Relaxed surfaces of CrV4C4 (I4/m)

Miller indices refer to the conventional cell with roughly a = 6.5 Å, c = 4.1 Å. A slab's termination, or an adsorbate's site, needn't be the most stable one. Unless it was free, the lattice is the bulk crystal's, which may come from another functional.

A (001) slab (24 C, 6 Cr and 24 V atoms), relaxed in r2SCAN:
54
Lattice="6.5958 0 0 0 6.5958 0 0 0 24.8042" pbc="T T F"
C 4.014 1.294 7.183
C 1.294 2.582 7.183
C 5.302 4.014 7.183
C 2.582 5.302 7.183
Cr 3.298 3.298 7.25
V 2.148 0.768 7.387
V 5.828 2.148 7.387
V 0.768 4.448 7.387
V 4.448 5.828 7.387
C 1.987 0.687 9.322
V 4.065 1.193 9.341
C 5.909 1.987 9.322
V 1.193 2.53 9.341
V 5.403 4.065 9.341
C 0.687 4.609 9.322
V 2.53 5.403 9.341
C 4.609 5.909 9.322
Cr 0 0 9.381
V 2.122 0.79 11.363
C 3.974 1.33 11.381
V 5.806 2.122 11.363
C 1.33 2.622 11.381
Cr 3.298 3.298 11.413
C 5.265 3.974 11.381
V 0.79 4.474 11.363
C 2.622 5.265 11.381
V 4.474 5.806 11.363
Cr 0 0 13.391
C 1.967 0.676 13.424
V 4.088 1.176 13.441
C 5.92 1.967 13.424
V 1.176 2.508 13.441
V 5.42 4.088 13.441
C 0.676 4.628 13.424
V 2.508 5.42 13.441
C 4.628 5.92 13.424
Cr 3.298 3.298 15.423
V 2.105 0.768 15.463
C 3.985 1.311 15.482
V 5.828 2.105 15.463
C 1.311 2.611 15.482
C 5.285 3.985 15.482
V 0.768 4.491 15.463
C 2.611 5.285 15.482
V 4.491 5.828 15.463
V 4.066 1.15 17.417
V 1.15 2.53 17.417
V 5.446 4.066 17.417
V 2.53 5.446 17.417
Cr 0 0 17.553
C 2.004 0.716 17.621
C 5.88 2.004 17.621
C 0.716 4.592 17.621
C 4.592 5.88 17.621

A (130) slab (40 C, 10 Cr and 40 V atoms), relaxed in r2SCAN:
90
Lattice="4.0977 0 0 0 20.8577 0 0 0 23.2602" pbc="T T F"
C 2.049 0.033 7.355
C 2.049 4.176 7.381
C 0 6.278 7.415
C 2.049 8.325 7.434
C 0 10.462 7.355
C 0 14.605 7.381
C 2.049 16.707 7.415
C 0 18.754 7.434
Cr 2.049 2.111 7.496
V 2.049 10.255 7.541
Cr 0 12.54 7.496
V 0 20.684 7.541
V 0 4.37 7.604
V 2.049 6.286 7.553
V 0 8.281 7.642
V 2.049 14.799 7.604
V 0 16.715 7.553
V 2.049 18.71 7.642
V 2.049 0.069 9.384
V 0 10.498 9.384
C 2.049 2.074 9.542
V 2.049 4.012 9.501
C 0 4.189 9.512
C 0 12.503 9.542
V 0 14.441 9.501
C 2.049 14.618 9.512
C 0 0.013 9.556
Cr 0 6.277 9.551
C 0 8.34 9.564
V 2.049 8.501 9.63
C 2.049 10.442 9.556
Cr 2.049 16.706 9.551
C 2.049 18.769 9.564
V 0 18.929 9.63
V 0 2.011 9.708
V 2.049 12.44 9.708
V 0 4.249 11.444
V 2.049 14.678 11.444
Cr 0 0 11.63
C 0 2.087 11.644
C 2.049 4.19 11.627
C 0 6.239 11.634
V 0 8.169 11.569
C 2.049 8.342 11.616
Cr 2.049 10.429 11.63
C 2.049 12.516 11.644
C 0 14.619 11.627
C 2.049 16.668 11.634
V 2.049 18.598 11.569
C 0 18.771 11.616
V 2.049 2.26 11.691
V 0 12.689 11.691
V 2.049 6.18 11.816
V 0 16.609 11.816
V 0 1.928 13.631
V 2.049 8.418 13.552
V 2.049 12.357 13.631
V 0 18.846 13.552
C 2.049 2.089 13.696
Cr 2.049 4.152 13.709
C 2.049 6.24 13.748
C 0 8.354 13.718
C 2.049 10.416 13.704
C 0 12.518 13.696
Cr 0 14.581 13.709
C 0 16.669 13.748
C 2.049 18.783 13.718
C 0 20.845 13.704
V 0 6.416 13.759
V 2.049 16.845 13.759
V 0 10.36 13.877
V 2.049 20.789 13.877
V 2.049 2.148 15.618
V 0 12.576 15.618
V 0 0.174 15.719
V 0 4.143 15.707
V 2.049 6.059 15.656
V 2.049 10.603 15.719
V 2.049 14.572 15.707
V 0 16.488 15.656
C 0 2.104 15.826
C 2.049 4.151 15.846
Cr 0 8.318 15.764
C 2.049 12.532 15.826
C 0 14.58 15.846
Cr 2.049 18.747 15.764
C 0 6.253 15.879
C 0 10.396 15.905
C 2.049 16.682 15.879
C 2.049 20.825 15.905
